Relaxed surfaces of Cs2AgBiCl6 (Fm-3m)

Miller indices refer to the conventional cell with roughly a = 10.8 Å. A slab's termination, or an adsorbate's site, needn't be the most stable one. Unless it was free, the lattice is the bulk crystal's, which may come from another functional.

A (111) slab (6 Ag, 6 Bi, 36 Cl and 12 Cs atoms), relaxed in r2SCAN+rVV10 with the first 38 atoms held:
60
Lattice="7.5792 0 0 0 13.1276 0 0 0 34.9452" pbc="T T F"
Cs 0 0 12.831
Cl 1.884 3.288 12.84
Cl 5.695 3.288 12.84
Cl 0 6.551 12.84
Cs 3.79 6.564 12.831
Cl 1.906 9.852 12.84
Cl 5.674 9.852 12.84
Cl 3.79 13.115 12.84
Ag 0 4.376 14.378
Ag 3.79 10.94 14.378
Cl 0 2.201 15.917
Cs 3.79 2.188 15.926
Cl 1.884 5.464 15.917
Cl 5.695 5.464 15.917
Cs 0 8.752 15.926
Cl 3.79 8.764 15.917
Cl 1.906 12.027 15.917
Cl 5.674 12.027 15.917
Bi 0 0 17.473
Bi 3.79 6.564 17.473
Cl 1.906 1.1 19.029
Cl 5.674 1.1 19.029
Cs 0 4.376 19.02
Cl 3.79 4.363 19.029
Cl 1.884 7.664 19.029
Cl 5.695 7.664 19.029
Cl 0 10.927 19.029
Cs 3.79 10.94 19.02
Ag 3.79 2.188 20.567
Ag 0 8.752 20.567
Cs 0 0 22.114
Cl 3.79 0.013 22.105
Cl 1.906 3.276 22.105
Cl 5.674 3.276 22.105
Cl 0 6.576 22.105
Cs 3.79 6.564 22.114
Cl 1.884 9.839 22.105
Cl 5.695 9.839 22.105
Cl 0 10.378 8.959
Ag 0 12.732 9.285
Cl 1.878 1.201 9.577
Cl 5.701 1.201 9.577
Cl 3.79 4.429 9.835
Cs 0 4.417 9.938
Cl 1.935 7.458 9.881
Cl 5.644 7.458 9.881
Cs 3.79 10.655 10.004
Bi 3.79 2.263 11.238
Bi 0 8.619 11.175
Bi 3.79 10.864 23.707
Bi 0 4.508 23.77
Cs 3.79 2.473 24.941
Cs 0 8.71 25.008
Cl 1.935 5.669 25.064
Cl 5.644 5.669 25.064
Cl 3.79 8.698 25.11
Cl 1.878 11.927 25.369
Cl 5.701 11.927 25.369
Ag 0 0.396 25.66
Cl 0 2.75 25.987

A (110) slab (3 Ag, 3 Bi, 18 Cl and 6 Cs atoms), relaxed in r2SCAN+rVV10:
30
Lattice="7.5792 0 0 0 10.7186 0 0 0 27.7706" pbc="T T F"
Cl 1.788 0 8.243
Cl 5.791 0 8.243
Bi 3.79 0 9.859
Cl 3.79 2.8 9.995
Cl 3.79 7.919 9.995
Ag 3.79 5.359 10.194
Cs 0 2.396 10.278
Cs 0 8.322 10.278
Cl 1.836 5.359 11.921
Cl 5.743 5.359 11.921
Cl 1.931 0 12.014
Cl 5.648 0 12.014
Ag 0 0 13.885
Cs 3.79 2.532 13.885
Cl 0 2.674 13.885
Bi 0 5.359 13.885
Cl 0 8.045 13.885
Cs 3.79 8.186 13.885
Cl 1.931 0 15.757
Cl 5.648 0 15.757
Cl 1.836 5.359 15.85
Cl 5.743 5.359 15.85
Cs 0 2.396 17.493
Cs 0 8.322 17.493
Ag 3.79 5.359 17.576
Cl 3.79 2.8 17.775
Cl 3.79 7.919 17.775
Bi 3.79 0 17.912
Cl 1.788 0 19.527
Cl 5.791 0 19.527

A (100) slab (3 Ag, 3 Bi, 18 Cl and 6 Cs atoms), relaxed in r2SCAN+rVV10:
30
Lattice="7.5792 0 0 0 7.5792 0 0 0 32.4888" pbc="T T F"
Cl 0 0 8.107
Cs 3.79 0 8.591
Bi 0 0 10.742
Cl 1.958 1.894 10.842
Cl 5.621 1.894 10.842
Cl 1.958 5.685 10.842
Cl 5.621 5.685 10.842
Ag 3.79 3.79 10.946
Cl 0 0 13.51
Cs 0 3.79 13.523
Cs 3.79 0 13.601
Cl 3.79 3.79 13.568
Ag 0 0 16.244
Cl 1.88 1.884 16.244
Cl 5.699 1.884 16.244
Bi 3.79 3.79 16.244
Cl 1.88 5.695 16.244
Cl 5.699 5.695 16.244
Cs 3.79 0 18.887
Cl 3.79 3.79 18.921
Cl 0 0 18.979
Cs 0 3.79 18.966
Ag 3.79 3.79 21.543
Cl 1.958 1.894 21.646
Cl 5.621 1.894 21.646
Cl 1.958 5.685 21.646
Cl 5.621 5.685 21.646
Bi 0 0 21.747
Cs 3.79 0 23.898
Cl 0 0 24.382

A (210) slab (5 Ag, 5 Bi, 30 Cl and 10 Cs atoms), relaxed in r2SCAN+rVV10 with the first 20 atoms held:
50
Lattice="10.7186 0 0 -5.3593 11.9838 0 0 0 29.5829" pbc="T T F"
Cl 0 1.191 13.011
Cl 5.359 1.205 12.984
Cl -2.664 7.19 12.997
Ag 0 7.19 12.997
Cl 2.664 7.19 12.997
Bi 5.359 7.19 12.997
Cs 2.68 3.595 14.196
Cs 8.039 3.595 14.196
Cl 0 9.573 14.189
Cl 5.359 9.601 14.203
Ag 0 0 15.394
Cl 2.664 0 15.394
Bi 5.359 0 15.394
Cl 8.054 0 15.394
Cl 0 5.999 15.38
Cl 5.359 5.985 15.408
Cl 0 2.383 16.586
Cl 5.359 2.411 16.599
Cs -2.68 8.389 16.592
Cs 2.68 8.389 16.592
Cl 0 3.863 8.323
Cl 5.359 11.834 9.52
Cs -2.402 6.004 9.816
Cs 2.402 6.004 9.816
Bi 0 2.274 10.444
Cl 2.799 2.327 10.492
Cl 7.92 2.327 10.492
Cl 5.359 8.312 10.561
Cl 0 8.402 10.625
Ag 5.359 2.407 10.676
Cl 5.359 4.816 11.684
Cl 0 4.645 11.948
Cs -2.732 10.705 11.86
Cs 2.732 10.705 11.86
Cl 2.734 4.671 17.766
Cl 7.984 4.671 17.766
Ag 5.359 4.888 17.799
Bi 0 4.787 17.91
Cl 5.359 10.686 17.88
Cl 0 11.03 17.904
Cs 2.494 1.24 18.817
Cs 8.224 1.24 18.817
Cl 0 7.282 18.838
Cl 5.359 7.306 18.843
Ag 0 9.521 20.033
Cl 0 3.478 20.141
Cl -2.619 9.815 20.147
Cl 2.619 9.815 20.147
Bi 5.359 9.673 20.229
Cl 0 0.099 21.128

A (210) slab (5 Ag, 5 Bi, 30 Cl and 10 Cs atoms), relaxed in r2SCAN+rVV10 with the first 14 atoms held:
50
Lattice="10.7186 0 0 -5.3593 11.9838 0 0 0 28.3776" pbc="T T F"
Cl 0 2.383 12.984
Cl 5.359 2.411 12.997
Cs -2.68 8.389 12.99
Cs 2.68 8.389 12.99
Bi 0 4.794 14.189
Cl 2.695 4.794 14.189
Ag 5.359 4.794 14.189
Cl 8.024 4.794 14.189
Cl 0 10.779 14.203
Cl 5.359 10.792 14.175
Cs 2.68 1.198 15.387
Cs 8.039 1.198 15.387
Cl 0 7.204 15.394
Cl 5.359 7.176 15.38
Cl 5.007 4.499 8.452
Cs 2.96 10.918 8.722
Cl -2.659 6.337 8.762
Bi 5.3 6.89 9.295
Cl 5.611 1.125 9.395
Cl -0.2 1.364 9.417
Cl 2.736 7.171 9.461
Ag -0.961 7.621 9.818
Cs 2.491 3.29 10.575
Cl 5.497 9.372 10.599
Cl 0.307 9.504 10.594
Cs 8.053 3.382 10.713
Ag -5.316 11.938 11.555
Cl -0.021 5.917 11.717
Cl 5.517 5.985 11.659
Bi 5.358 0.004 11.786
Cl -2.676 11.942 11.919
Cl 2.703 11.922 12.01
Cl 2.656 9.649 16.367
Cl -2.683 9.629 16.459
Bi 5.361 9.583 16.592
Cl 5.201 3.602 16.719
Cl 0.021 3.67 16.661
Ag -0.044 9.633 16.823
Cs 2.665 6.205 17.664
Cl 10.411 0.084 17.783
Cl 5.222 0.215 17.778
Cs -2.491 6.297 17.803
Ag 0.961 1.966 18.559
Cl 7.983 2.416 18.916
Cl 0.2 8.223 18.96
Cl 5.108 8.462 18.983
Bi 5.418 2.697 19.083
Cl 2.659 3.25 19.616
Cs 2.4 10.653 19.656
Cl 5.712 5.088 19.925

A (111) slab (8 Ag, 8 Bi, 48 Cl and 16 Cs atoms), relaxed in r2SCAN+rVV10 with the first 22 atoms held:
80
Lattice="7.5792 0 0 0 13.1276 0 0 0 41.1336" pbc="T T F"
Bi 0 0 17.473
Bi 3.79 6.564 17.473
Cl 1.906 1.1 19.029
Cl 5.674 1.1 19.029
Cs 0 4.376 19.02
Cl 3.79 4.363 19.029
Cl 1.884 7.664 19.029
Cl 5.695 7.664 19.029
Cl 0 10.927 19.029
Cs 3.79 10.94 19.02
Ag 3.79 2.188 20.567
Ag 0 8.752 20.567
Cs 0 0 22.114
Cl 3.79 0.013 22.105
Cl 1.906 3.276 22.105
Cl 5.674 3.276 22.105
Cl 0 6.576 22.105
Cs 3.79 6.564 22.114
Cl 1.884 9.839 22.105
Cl 5.695 9.839 22.105
Bi 0 4.376 23.661
Bi 3.79 10.94 23.661
Cl 0 10.385 8.926
Ag 0 12.721 9.408
Cl 1.891 1.193 9.537
Cl 5.688 1.193 9.537
Cl 3.79 4.435 9.848
Cl 1.949 7.438 9.867
Cl 5.631 7.438 9.867
Cs 3.79 10.693 9.915
Cs 0 4.403 9.967
Bi 0 8.626 11.11
Bi 3.79 2.241 11.206
Cl 1.855 9.954 12.732
Cl 5.724 9.954 12.732
Cl 1.885 3.234 12.843
Cl 5.694 3.234 12.843
Cl 3.79 13.094 12.786
Cl 0 6.628 12.895
Cs 3.79 6.586 12.853
Cs 0 0.01 13.093
Ag 3.79 10.909 14.3
Ag 0 4.388 14.359
Cl 0 2.217 15.928
Cs 3.79 2.172 15.914
Cl 1.882 5.45 15.918
Cl 5.697 5.45 15.918
Cs 0 8.782 15.868
Cl 3.79 8.763 15.893
Cl 1.921 12.021 15.929
Cl 5.658 12.021 15.929
Cl 0 2.177 25.241
Cl 1.907 5.49 25.215
Cl 5.672 5.49 25.215
Cl 3.79 8.723 25.206
Cs 0 8.767 25.219
Cl 1.868 12.046 25.204
Cl 5.711 12.046 25.204
Cs 3.79 2.157 25.266
Ag 0 0.031 26.833
Ag 3.79 6.551 26.774
Cs 3.79 10.93 28.041
Cl 3.79 4.312 28.239
Cs 0 4.353 28.28
Cl 1.905 7.706 28.291
Cl 5.674 7.706 28.291
Cl 0 10.974 28.348
Cl 1.934 0.985 28.401
Cl 5.645 0.985 28.401
Bi 0 8.699 29.928
Bi 3.79 2.314 30.023
Cs 0 0.247 31.219
Cs 3.79 6.536 31.167
Cl 1.841 3.502 31.267
Cl 5.738 3.502 31.267
Cl 0 6.505 31.286
Cl 1.899 9.747 31.596
Cl 5.68 9.747 31.596
Ag 3.79 11.346 31.725
Cl 3.79 0.555 32.207

A (110) slab (5 Ag, 5 Bi, 30 Cl and 10 Cs atoms), relaxed in r2SCAN+rVV10 with the first 14 atoms held:
50
Lattice="7.5792 0 0 0 10.7186 0 0 0 35.3498" pbc="T T F"
Cl 1.884 0 15.769
Cl 5.695 0 15.769
Cl 1.906 5.359 15.791
Cl 5.674 5.359 15.791
Bi 3.79 0 17.675
Cs 0 2.68 17.675
Cl 3.79 2.695 17.675
Ag 3.79 5.359 17.675
Cs 0 8.039 17.675
Cl 3.79 8.024 17.675
Cl 1.884 0 19.581
Cl 5.695 0 19.581
Cl 1.906 5.359 19.559
Cl 5.674 5.359 19.559
Cl 1.783 0 8.259
Cl 5.796 0 8.259
Bi 3.79 0 9.864
Cl 3.79 2.796 10.005
Cl 3.79 7.923 10.005
Ag 3.79 5.359 10.2
Cs 0 2.409 10.303
Cs 0 8.309 10.303
Cl 1.822 5.359 11.902
Cl 5.757 5.359 11.902
Cl 1.945 0 12.032
Cl 5.634 0 12.032
Ag 0 0 13.841
Cs 3.79 2.606 13.859
Cl 0 2.671 13.941
Bi 0 5.359 13.912
Cl 0 8.047 13.941
Cs 3.79 8.113 13.859
Cl 0 2.671 21.409
Bi 0 5.359 21.438
Cl 0 8.047 21.409
Ag 0 0 21.509
Cs 3.79 2.606 21.49
Cs 3.79 8.113 21.49
Cl 1.945 0 23.318
Cl 5.634 0 23.318
Cl 1.822 5.359 23.447
Cl 5.757 5.359 23.447
Cs 0 2.409 25.047
Cs 0 8.309 25.047
Ag 3.79 5.359 25.149
Cl 3.79 2.796 25.345
Cl 3.79 7.923 25.345
Bi 3.79 0 25.486
Cl 1.783 0 27.091
Cl 5.796 0 27.091

A (111) slab (3 Ag, 3 Bi, 18 Cl and 6 Cs atoms), relaxed in r2SCAN+rVV10 with the first 15 atoms held:
30
Lattice="7.5792 0 0 -3.7896 6.5638 0 0 0 33.407" pbc="T T F"
Ag 0 0 12.84
Cl 1.884 1.088 14.378
Cl 5.695 1.088 14.378
Cs 0 4.376 14.387
Cl 3.79 4.388 14.378
Bi 3.79 2.188 15.934
Cs 0 0 17.482
Cl -1.884 3.288 17.49
Cl 1.884 3.288 17.49
Cl 0 6.551 17.49
Ag 0 4.376 19.029
Cl 0 2.201 20.567
Cs 3.79 2.188 20.576
Cl -1.884 5.464 20.567
Cl 1.884 5.464 20.567
Cl 3.79 0.031 8.303
Cl 1.922 3.266 8.303
Cl 5.657 3.266 8.303
Cs 0 0 8.532
Bi 0 4.376 9.647
Cs 3.79 2.188 11.153
Cl 0 2.205 11.452
Cl -1.88 5.461 11.452
Cl 1.88 5.461 11.452
Bi 0 0 22.053
Cs 0 4.376 23.446
Cl 1.711 0.988 23.98
Cl 5.869 0.988 23.98
Cl 3.79 4.588 23.98
Ag 3.79 2.188 24.158

A (331) slab (5 Ag, 5 Bi, 30 Cl and 10 Cs atoms), relaxed in r2SCAN+rVV10 with the first 21 atoms held:
50
Lattice="7.5792 0 0 3.7896 16.5185 0 0 0 29.9258" pbc="T T F"
Bi 7.579 6.955 12.504
Cs 3.79 4.347 13.119
Cl 7.579 4.332 13.122
Cl 5.695 12.604 13.108
Cl 9.463 12.604 13.108
Ag 7.579 1.739 13.733
Cs 7.579 15.649 14.348
Cl 3.79 15.664 14.345
Cl 1.906 7.392 14.359
Cl 5.674 7.392 14.359
Bi 3.79 13.041 14.963
Cl 1.884 2.171 15.567
Cl 5.695 2.171 15.567
Cl 3.79 10.418 15.581
Cs 7.579 10.433 15.578
Ag 3.79 7.825 16.192
Cl 3.79 5.231 16.804
Cs 7.579 5.216 16.807
Cl 5.695 13.478 16.818
Cl 9.463 13.478 16.818
Bi 3.79 2.608 17.422
Cl 1.778 0.043 8.276
Cl 5.796 0.183 8.259
Cl 3.546 3.144 8.584
Cs 7.635 3.06 9.494
Ag 4.11 5.165 9.691
Bi 3.774 0.628 9.795
Cl 5.614 6.834 10.525
Cl 1.908 6.313 10.647
Cl 7.618 14.57 10.68
Cs 3.764 15.049 10.898
Ag 7.579 12.135 11.37
Cl 7.662 9.645 11.716
Cl 5.631 1.43 11.819
Cl 1.934 1.353 11.851
Cs 3.766 9.487 12.215
Cs 7.58 0.291 17.919
Cl 5.73 8.346 17.872
Cl 9.43 8.342 17.87
Cl 7.583 16.372 18.11
Ag 7.579 13.962 18.69
Cl 1.869 3.117 19.13
Cl 5.711 3.115 19.13
Cs 3.79 10.958 19.265
Cl 7.576 11.659 19.484
Bi 7.581 8.718 20.046
Cs 3.792 6.184 20.248
Cl 7.581 6.167 20.279
Cl 5.58 8.978 21.64
Cl 9.584 8.978 21.639

A (221) slab (6 Ag, 6 Bi, 36 Cl and 12 Cs atoms), relaxed in r2SCAN+rVV10 with the first 24 atoms held:
60
Lattice="7.5792 0 0 0 22.7376 0 0 0 28.9056" pbc="T T F"
Cl 0 5.038 12.672
Cs 3.79 5.053 12.666
Cs 0 16.422 12.666
Cl 3.79 16.436 12.661
Cl 1.906 19.576 13.549
Cl 5.674 19.576 13.549
Ag 0 2.526 13.56
Cl 1.906 8.214 13.57
Cl 5.674 8.214 13.57
Bi 3.79 13.895 13.56
Cl 0 0.015 14.448
Cs 3.79 0 14.453
Cs 0 11.369 14.453
Cl 3.79 11.354 14.458
Cl 1.884 3.154 15.336
Cl 5.695 3.154 15.336
Ag 3.79 8.842 15.346
Bi 0 20.211 15.346
Cl 1.884 14.53 15.356
Cl 5.695 14.53 15.356
Cs 0 6.316 16.239
Cl 3.79 6.331 16.234
Cl 0 17.67 16.244
Cs 3.79 17.685 16.239
Cl 1.79 0.769 8.267
Cl 5.79 0.769 8.267
Cs 0 3.746 9.398
Cl 3.79 3.65 9.38
Bi 3.79 1.153 9.838
Cl 1.941 6.897 9.995
Cl 5.639 6.897 9.995
Cl 3.79 20.898 10.627
Cs 0 21.793 10.763
Cl 0 10.166 10.918
Cs 3.79 9.934 11.054
Bi 0 7.64 11.572
Ag 3.79 18.752 11.745
Cl 1.854 13.305 11.919
Cl 5.725 13.305 11.919
Cl 1.946 1.695 11.974
Cl 5.633 1.695 11.974
Ag 0 15.188 16.965
Bi 3.79 3.908 17.1
Cl 1.864 9.338 17.289
Cl 5.715 9.338 17.289
Cl 1.881 20.678 17.309
Cl 5.698 20.678 17.309
Cs 0 1.509 17.841
Cs 3.79 12.316 17.781
Cl 0 12.841 17.979
Ag 3.79 22.122 17.951
Cl 3.79 1.596 18.814
Cl 1.842 4.598 18.927
Cl 5.737 4.598 18.927
Bi 0 10.413 19.183
Ag 0 6.087 19.74
Cs 3.79 8.105 19.873
Cl 2.008 11.174 20.614
Cl 5.571 11.174 20.614
Cl 0 8.174 20.875
